Relaxed structures: Fm-3m NaI(100) on Aea2 Si2CN4(100)

5 cells of NaI(100) on 3 of Si2CN4(100), with [01-3] along [01-3]; the film is strained by +1.7% and −2.3% in the plane and +0.4% along its normal. The learned potential PET-MAD placed the film on the substrate, for up to three pairs of terminations. DFT then relaxed up to 6 Å on each side of the interface, with the rest of the substrate held and the rest of the film rigid, and the same atoms of each slab alone.

The interface (21 C, 30 I, 84 N, 30 Na and 42 Si atoms), relaxed in r2SCAN+rVV10:
207
Lattice="7.2527 6.9684 0 -7.2527 6.9684 0 0 0 50.4" pbc="T T F"
N -0.733 2.68 7.235
N -3.151 9.649 7.235
N 1.685 9.649 7.235
Si -2.223 2.332 7.729
N -4.987 5.424 7.722
N -0.152 5.425 7.722
N 4.683 5.424 7.722
C -5.122 6.603 7.691
C -0.287 6.603 7.691
C 4.548 6.603 7.691
N -5.366 7.804 7.661
N -0.531 7.804 7.661
N 4.304 7.804 7.661
Si -4.64 9.3 7.729
Si 0.195 9.3 7.729
Si -0.022 3.79 8.251
Si -2.439 10.758 8.251
Si 2.396 10.758 8.251
N -3.172 3.497 8.527
N 1.663 3.497 8.527
N -0.755 10.465 8.527
N -0.738 3.741 9.867
N -3.155 10.709 9.867
N 1.68 10.709 9.867
Si -2.417 4.102 9.986
Si 2.419 4.102 9.986
Si 0.001 11.07 9.986
N -2.688 5.763 10.169
N 2.147 5.763 10.169
N -0.27 12.732 10.169
C -2.635 6.93 10.468
C 2.201 6.93 10.468
C 7.036 6.93 10.468
N -0.228 1.131 10.755
N -2.646 8.1 10.755
N 2.189 8.1 10.755
Si 0.004 2.788 11.094
Si -2.413 9.756 11.094
Si 2.422 9.756 11.094
N -3.163 3.189 11.254
N 1.672 3.189 11.254
N -0.746 10.158 11.254
N -0.737 3.167 12.605
N -3.154 10.136 12.605
N 1.681 10.136 12.605
Si -2.412 2.816 12.759
Si 2.423 2.816 12.759
Si 0.005 9.784 12.759
N -5.109 8.164 13.144
N -0.274 8.164 13.144
N 4.561 8.164 13.144
C -5.077 6.968 13.285
C -0.242 6.968 13.285
C 4.593 6.968 13.285
N -5.109 5.772 13.426
N -0.274 5.772 13.426
N 4.561 5.772 13.426
Si 0.005 4.153 13.811
Si -2.412 11.121 13.811
Si 2.423 11.121 13.811
N -3.154 3.801 13.965
N 1.681 3.801 13.965
N -0.737 10.769 13.965
N -0.737 3.801 15.328
N -3.154 10.769 15.328
N 1.681 10.769 15.328
Si -2.412 4.153 15.483
Si 2.423 4.153 15.483
Si 0.005 11.121 15.483
N -2.692 5.772 15.867
N 2.144 5.772 15.867
N -0.274 12.741 15.867
C -2.66 6.968 16.008
C 2.175 6.968 16.008
C 7.01 6.968 16.008
N -0.274 1.196 16.149
N -2.692 8.164 16.149
N 2.144 8.164 16.149
Si 0.005 2.816 16.534
Si -2.412 9.784 16.534
Si 2.423 9.784 16.534
N -3.154 3.167 16.689
N 1.681 3.167 16.689
N -0.737 10.136 16.689
N -0.737 3.167 18.052
N -3.154 10.136 18.052
N 1.681 10.136 18.052
Si -2.412 2.816 18.206
Si 2.423 2.816 18.206
Si 0.005 9.784 18.206
N -5.109 8.164 18.591
N -0.274 8.164 18.591
N 4.561 8.164 18.591
C -5.077 6.968 18.732
C -0.242 6.968 18.732
C 4.593 6.968 18.732
N -5.109 5.772 18.873
N -0.274 5.772 18.873
N 4.561 5.772 18.873
Si 0.005 4.153 19.257
Si -2.412 11.121 19.257
Si 2.423 11.121 19.257
N -3.154 3.801 19.412
N 1.681 3.801 19.412
N -0.737 10.769 19.412
N -0.734 3.77 20.78
N -3.167 10.755 20.763
N 1.685 10.765 20.766
Si 2.41 4.117 20.938
Si -2.405 4.167 20.931
Si 0.013 11.16 20.917
N -0.222 12.82 21.21
N -2.645 5.805 21.316
N 2.097 5.73 21.357
C 2.198 6.925 21.425
C -2.636 6.996 21.513
N 2.241 8.125 21.493
C 7.002 7.006 21.552
N -2.684 8.182 21.72
N -0.333 1.192 21.908
Si 2.443 9.73 21.921
Si -2.404 9.834 22.003
Si -0.015 2.859 22.07
N -3.152 3.188 22.149
N -0.733 10.183 22.113
N 1.683 3.14 22.155
N 1.676 10.107 23.431
N -0.773 3.439 23.544
N -3.137 10.354 23.497
Si 2.469 2.937 23.702
Si -0.019 9.841 23.669
Si -2.453 3.086 23.767
N -5.429 5.88 23.883
N 4.96 6.035 23.894
N -0.211 8.136 23.887
C -5.076 7.054 23.967
C 4.842 7.225 24.079
N -4.783 8.201 24.051
Si 2.53 11.375 24.14
C -0.111 7.025 24.315
N 4.697 8.406 24.325
Si -2.164 11.398 24.485
Si 0.193 4.232 24.728
N -3.248 4.18 24.776
N -0.006 5.914 24.817
N -0.688 10.78 24.863
N 1.703 3.674 24.958
Na 2.254 2.203 26.831
I 4.008 4.947 26.869
Na 5.176 7.829 26.987
Na -3.533 5.039 27.054
I -0.742 3.639 27.151
I -6.434 6.464 27.245
Na 0.684 6.525 27.179
I -2.156 7.826 27.214
I 2.31 9.075 27.242
Na -0.401 10.501 27.164
I 2.294 2.283 30.293
I 0.895 6.344 30.327
Na -6.353 6.413 30.331
Na -2.074 7.801 30.315
I 5.212 7.783 30.293
I -3.457 4.978 30.351
Na 3.819 4.984 30.423
Na 2.308 9.178 30.355
I -0.585 10.578 30.383
Na -0.584 3.592 30.474
I -0.582 3.608 33.559
Na -3.483 5.002 33.559
I 3.769 5.002 33.559
I -6.384 6.396 33.559
Na 0.868 6.396 33.559
I -2.033 7.789 33.559
Na 5.22 7.789 33.559
Na -4.934 9.183 33.559
I 2.319 9.183 33.559
Na -0.582 10.577 33.559
Na -0.582 3.608 36.763
I -3.483 5.002 36.763
Na 3.769 5.002 36.763
Na -6.384 6.396 36.763
I 0.868 6.396 36.763
Na -2.033 7.789 36.763
I 5.22 7.789 36.763
I -4.934 9.183 36.763
Na 2.319 9.183 36.763
I -0.582 10.577 36.763
I -0.585 3.612 39.925
I 3.767 5.006 39.925
I -6.387 6.399 39.925
I -2.035 7.793 39.925
I 2.316 9.187 39.925
Na 2.306 2.223 39.991
Na -3.496 5.01 39.991
Na 0.856 6.404 39.991
Na 5.207 7.797 39.991
Na -0.595 10.585 39.991
Na -0.589 3.613 43.028
Na 3.762 5.006 43.028
Na -6.391 6.4 43.028
Na -2.04 7.794 43.028
Na 2.312 9.188 43.028
I -3.49 5.006 43.208
I 0.862 6.399 43.208
I 5.213 7.793 43.208
I -4.94 9.187 43.208
I -0.589 10.58 43.208

The strained slab of Fm-3m NaI(100) alone (30 I and 30 Na atoms), relaxed in r2SCAN+rVV10:
60
Lattice="7.2527 6.9684 0 -7.2527 6.9684 0 0 0 30.24" pbc="T T F"
I -0.575 3.604 7.074
I 3.778 4.999 7.078
I -6.376 6.393 7.08
I -2.022 7.788 7.078
I 2.323 9.185 7.081
Na -0.557 10.576 7.247
Na -3.464 5 7.253
Na 0.882 6.393 7.256
Na 5.23 7.788 7.258
Na -4.919 9.181 7.255
Na -0.577 3.605 10.285
Na 3.776 4.999 10.281
Na -6.38 6.392 10.285
Na -2.029 7.788 10.288
Na 2.321 9.182 10.285
I -3.48 5.001 10.355
I 0.872 6.394 10.354
I 5.219 7.788 10.356
I -4.938 9.181 10.355
I -0.584 10.575 10.357
I -0.585 3.609 13.516
Na -3.486 5.003 13.516
I 3.766 5.003 13.516
I -6.388 6.396 13.516
Na 0.865 6.396 13.516
I -2.036 7.79 13.516
Na 5.217 7.79 13.516
Na -4.937 9.184 13.516
I 2.316 9.184 13.516
Na -0.585 10.577 13.516
Na -0.585 3.609 16.72
I -3.486 5.003 16.72
Na 3.766 5.003 16.72
Na -6.388 6.396 16.72
I 0.865 6.396 16.72
Na -2.036 7.79 16.72
I 5.217 7.79 16.72
I -4.937 9.184 16.72
Na 2.316 9.184 16.72
I -0.585 10.577 16.72
Na 2.303 2.223 19.949
I -0.588 3.613 19.882
Na -3.499 5.011 19.949
I 3.764 5.006 19.882
I -6.39 6.4 19.882
Na 0.853 6.404 19.949
I -2.039 7.794 19.882
Na 5.204 7.798 19.949
I 2.313 9.187 19.882
Na -0.598 10.585 19.949
Na -0.593 3.614 22.985
Na 3.759 5.007 22.985
Na -6.395 6.401 22.985
Na -2.043 7.795 22.985
Na 2.309 9.188 22.985
I 2.309 2.219 23.166
I -3.493 5.006 23.166
I 0.859 6.4 23.166
I 5.21 7.794 23.166
I -0.592 10.581 23.166
